Relaxed structures: R3m MoS2(0001) on C2/m Y2Si2O7(110)

9 cells of MoS2(0001) on 3 of Y2Si2O7(110), with [10-10] along [1-10]; the film is strained by +4.9% and −3.9% in the plane and +0.3% along its normal. The learned potential PET-MAD placed the film on the substrate, for up to three pairs of terminations. DFT then relaxed up to 6 Å on each side of the interface, with the rest of the substrate held and the rest of the film rigid, and the same atoms of each slab alone.

The interface (36 Mo, 84 O, 72 S, 24 Si and 24 Y atoms), relaxed in r2SCAN+rVV10:
240
Lattice="-0.6992 5.6056 0 -14.1532 0 0 0 0 60.48" pbc="T T F"
O -9.827 2.728 7.927
O -5.109 2.728 7.927
O -0.392 2.728 7.927
O -11.315 0.401 8.188
O -6.598 0.401 8.188
O -1.88 0.401 8.188
Y -13.017 4.125 8.539
Y -8.299 4.125 8.539
Y -3.581 4.125 8.539
Si -10.653 1.703 8.871
Si -5.935 1.703 8.871
Si -1.217 1.703 8.871
O -11.786 2.684 9.598
O -7.068 2.684 9.598
O -2.35 2.684 9.598
O -9.7 1.182 10.128
O -4.983 1.182 10.128
O -0.265 1.182 10.128
O -13.711 4.527 10.54
O -8.994 4.527 10.54
O -4.276 4.527 10.54
Si -13.89 0.114 11.247
Si -9.172 0.114 11.247
Si -4.455 0.114 11.247
Y -12.261 3.091 11.742
Y -7.544 3.091 11.742
Y -2.826 3.091 11.742
O -11.111 5.031 12.04
O -6.393 5.031 12.04
O -1.676 5.031 12.04
O -12.974 1.02 12.247
O -8.256 1.02 12.247
O -3.538 1.02 12.247
O -10.813 2.363 13.392
O -6.095 2.363 13.392
O -1.378 2.363 13.392
O -13.407 4.017 13.421
O -8.689 4.017 13.421
O -3.971 4.017 13.421
Y -11.533 0.287 13.82
Y -6.815 0.287 13.82
Y -2.098 0.287 13.82
Si -9.889 3.362 14.293
Si -5.171 3.362 14.293
Si -0.453 3.362 14.293
O -10.813 4.506 15.001
O -6.095 4.506 15.001
O -1.378 4.506 15.001
O -13.892 2.48 15.467
O -9.174 2.48 15.467
O -4.457 2.48 15.467
O -12.253 0.454 15.934
O -7.535 0.454 15.934
O -2.818 0.454 15.934
Si -13.177 1.598 16.642
Si -8.46 1.598 16.642
Si -3.742 1.598 16.642
Y -11.533 4.674 17.115
Y -6.815 4.674 17.115
Y -2.098 4.674 17.115
O -9.659 0.944 17.513
O -4.942 0.944 17.513
O -0.224 0.944 17.513
O -12.253 2.597 17.543
O -7.535 2.597 17.543
O -2.818 2.597 17.543
O -10.114 3.926 18.775
O -5.396 3.926 18.775
O -0.678 3.926 18.775
O -12.708 5.58 18.805
O -7.99 5.58 18.805
O -3.272 5.58 18.805
Y -10.834 1.849 19.203
Y -6.116 1.849 19.203
Y -1.398 1.849 19.203
Si -13.907 4.925 19.676
Si -9.19 4.925 19.676
Si -4.472 4.925 19.676
O -14.132 0.463 20.384
O -9.415 0.463 20.384
O -4.697 0.463 20.384
O -13.193 4.043 20.851
O -8.475 4.043 20.851
O -3.757 4.043 20.851
O -11.554 2.017 21.317
O -6.836 2.017 21.317
O -2.119 2.017 21.317
Si -12.478 3.161 22.025
Si -7.76 3.161 22.025
Si -3.043 3.161 22.025
Y -10.135 0.631 22.498
Y -5.417 0.631 22.498
Y -0.699 0.631 22.498
O -13.678 2.506 22.897
O -8.96 2.506 22.897
O -4.242 2.506 22.897
O -11.554 4.16 22.926
O -6.836 4.16 22.926
O -2.119 4.16 22.926
O -14.119 5.51 24.043
O -9.401 5.5 24.058
O -4.681 5.512 24.053
O -11.261 1.506 24.275
O -6.537 1.495 24.282
O -1.824 1.507 24.28
Y -10.1 3.428 24.583
Y -5.369 3.433 24.567
Y -0.648 3.433 24.568
Si -12.495 0.791 25.053
Si -7.773 0.788 25.058
Si -3.062 0.804 25.059
O -13.371 1.946 25.816
O -8.654 1.954 25.8
O -3.94 1.967 25.809
O -12.629 5.244 26.075
O -7.931 5.273 26.129
O -3.221 5.294 26.128
O -1.13 3.84 26.697
O -5.794 3.85 26.701
O -10.575 3.779 26.753
Si -11.741 4.774 27.39
Si -6.978 4.78 27.39
Si -2.287 4.799 27.394
Y -9.35 2.335 27.81
Y -14.126 2.387 27.817
Y -4.652 2.376 27.821
O -10.41 0.48 28.072
O -5.68 0.489 28.099
O -0.965 0.498 28.101
O -7.772 3.719 28.318
O -12.62 3.818 28.347
O -3.098 3.781 28.353
S -0.372 2.838 30.949
S -12.615 0.364 30.953
S -9.535 1.023 31.049
S -3.483 2.205 30.997
S -11.395 3.482 31.013
S -5.346 4.707 31.025
S -2.282 5.323 30.974
S -6.522 1.625 31.061
S -8.386 4.123 31.095
Mo -1.766 1.577 32.509
Mo -12.836 2.221 32.508
Mo -3.642 4.081 32.548
Mo -14.731 4.717 32.493
Mo -11.66 5.343 32.539
Mo -7.892 0.365 32.624
Mo -4.834 0.962 32.581
Mo -9.771 2.861 32.623
Mo -6.709 3.473 32.618
S -0.374 2.853 34.036
S -12.66 0.367 34.056
S -9.601 0.981 34.141
S -3.412 2.219 34.088
S -11.494 3.488 34.104
S -5.289 4.72 34.132
S -2.233 5.342 34.067
S -6.487 1.61 34.158
S -8.385 4.11 34.177
S -3.34 0.411 37.176
S -0.273 1.034 37.176
S -11.358 1.657 37.176
S -8.291 2.28 37.176
S -5.223 2.902 37.176
S -2.156 3.525 37.176
S -13.242 4.148 37.176
S -10.174 4.771 37.176
S -7.107 5.394 37.176
Mo -12.749 0.402 38.727
Mo -9.681 1.025 38.727
Mo -6.614 1.647 38.727
Mo -3.546 2.27 38.727
Mo -0.479 2.893 38.727
Mo -11.565 3.516 38.727
Mo -8.497 4.139 38.727
Mo -5.43 4.762 38.727
Mo -2.362 5.385 38.727
S -3.336 0.41 40.278
S -0.269 1.032 40.278
S -11.354 1.655 40.278
S -8.287 2.278 40.278
S -5.219 2.901 40.278
S -2.152 3.524 40.278
S -13.238 4.147 40.278
S -10.17 4.769 40.278
S -7.103 5.392 40.278
S -8.058 0.411 43.397
S -4.99 1.034 43.397
S -1.923 1.657 43.397
S -13.009 2.28 43.397
S -9.941 2.902 43.397
S -6.874 3.525 43.397
S -3.806 4.148 43.397
S -0.739 4.771 43.397
S -11.825 5.394 43.397
Mo -3.313 0.402 44.948
Mo -0.246 1.025 44.948
Mo -11.332 1.647 44.948
Mo -8.264 2.27 44.948
Mo -5.197 2.893 44.948
Mo -2.129 3.516 44.948
Mo -13.215 4.139 44.948
Mo -10.147 4.762 44.948
Mo -7.08 5.385 44.948
S -8.054 0.41 46.499
S -4.986 1.032 46.499
S -1.919 1.655 46.499
S -13.005 2.278 46.499
S -9.937 2.901 46.499
S -6.87 3.524 46.499
S -3.802 4.147 46.499
S -0.735 4.769 46.499
S -11.82 5.392 46.499
S -12.891 0.458 49.53
S -9.823 1.081 49.53
S -6.756 1.704 49.53
S -3.688 2.327 49.53
S -0.621 2.95 49.53
S -11.707 3.572 49.53
S -8.639 4.195 49.53
S -5.572 4.818 49.53
S -2.504 5.441 49.53
Mo -8.146 0.447 51.079
Mo -5.079 1.07 51.079
Mo -2.012 1.692 51.079
Mo -13.097 2.315 51.079
Mo -10.03 2.938 51.079
Mo -6.962 3.561 51.079
Mo -3.895 4.184 51.079
Mo -0.828 4.807 51.079
Mo -11.913 5.43 51.079
S -12.888 0.456 52.63
S -9.82 1.079 52.63
S -6.753 1.702 52.63
S -3.685 2.325 52.63
S -0.618 2.947 52.63
S -11.704 3.57 52.63
S -8.636 4.193 52.63
S -5.569 4.816 52.63
S -2.501 5.439 52.63

The strained slab of R3m MoS2(0001) alone (36 Mo and 72 S atoms), relaxed in r2SCAN+rVV10:
108
Lattice="-0.6992 5.6056 0 -14.1532 0 0 0 0 35.84" pbc="T T F"
S -12.6 0.343 7.128
S -9.533 0.965 7.129
S -6.465 1.588 7.128
S -3.398 2.212 7.128
S -14.483 2.834 7.128
S -11.416 3.456 7.128
S -8.35 4.08 7.128
S -5.281 4.703 7.129
S -2.213 5.325 7.128
Mo -7.859 0.333 8.68
Mo -4.792 0.957 8.679
Mo -1.724 1.58 8.68
Mo -12.81 2.202 8.679
Mo -9.743 2.825 8.68
Mo -6.675 3.448 8.679
Mo -3.608 4.071 8.68
Mo -14.693 4.694 8.679
Mo -11.626 5.316 8.68
S -12.603 0.344 10.228
S -9.536 0.967 10.229
S -6.468 1.591 10.229
S -3.401 2.213 10.229
S -14.486 2.836 10.229
S -11.419 3.459 10.229
S -8.352 4.081 10.229
S -5.284 4.704 10.229
S -2.217 5.328 10.229
S -3.3 0.393 13.258
S -0.232 1.016 13.258
S -11.318 1.639 13.258
S -8.251 2.261 13.258
S -5.183 2.884 13.258
S -2.116 3.507 13.258
S -13.201 4.13 13.258
S -10.134 4.753 13.258
S -7.066 5.376 13.258
Mo -12.708 0.384 14.808
Mo -9.641 1.006 14.808
Mo -6.573 1.629 14.808
Mo -3.506 2.252 14.808
Mo -0.439 2.875 14.808
Mo -11.524 3.498 14.808
Mo -8.457 4.121 14.808
Mo -5.389 4.744 14.808
Mo -2.322 5.366 14.808
S -3.296 0.391 16.36
S -0.228 1.014 16.36
S -11.314 1.637 16.36
S -8.246 2.26 16.36
S -5.179 2.883 16.36
S -2.111 3.506 16.36
S -13.197 4.128 16.36
S -10.13 4.751 16.36
S -7.062 5.374 16.36
S -8.018 0.393 19.479
S -4.95 1.016 19.479
S -1.883 1.639 19.479
S -12.968 2.261 19.479
S -9.901 2.884 19.479
S -6.833 3.507 19.479
S -3.766 4.13 19.479
S -0.699 4.753 19.479
S -11.784 5.376 19.479
Mo -3.273 0.384 21.03
Mo -0.205 1.006 21.03
Mo -11.291 1.629 21.03
Mo -8.224 2.252 21.03
Mo -5.156 2.875 21.03
Mo -2.089 3.498 21.03
Mo -13.175 4.121 21.03
Mo -10.107 4.744 21.03
Mo -7.04 5.366 21.03
S -8.013 0.391 22.581
S -4.946 1.014 22.581
S -1.878 1.637 22.581
S -12.964 2.26 22.581
S -9.897 2.883 22.581
S -6.829 3.506 22.581
S -3.762 4.128 22.581
S -0.694 4.751 22.581
S -11.78 5.374 22.581
S -12.85 0.44 25.612
S -9.783 1.063 25.612
S -6.715 1.686 25.612
S -3.648 2.309 25.612
S -0.581 2.931 25.612
S -11.666 3.554 25.612
S -8.599 4.177 25.612
S -5.531 4.8 25.612
S -2.464 5.423 25.612
Mo -8.106 0.429 27.161
Mo -5.039 1.052 27.161
Mo -1.971 1.674 27.161
Mo -13.057 2.297 27.161
Mo -9.989 2.92 27.161
Mo -6.922 3.543 27.161
Mo -3.855 4.166 27.161
Mo -0.787 4.788 27.161
Mo -11.873 5.411 27.161
S -12.847 0.438 28.712
S -9.78 1.061 28.712
S -6.712 1.683 28.712
S -3.645 2.306 28.712
S -0.578 2.929 28.712
S -11.663 3.552 28.712
S -8.596 4.175 28.712
S -5.528 4.798 28.712
S -2.461 5.42 28.712
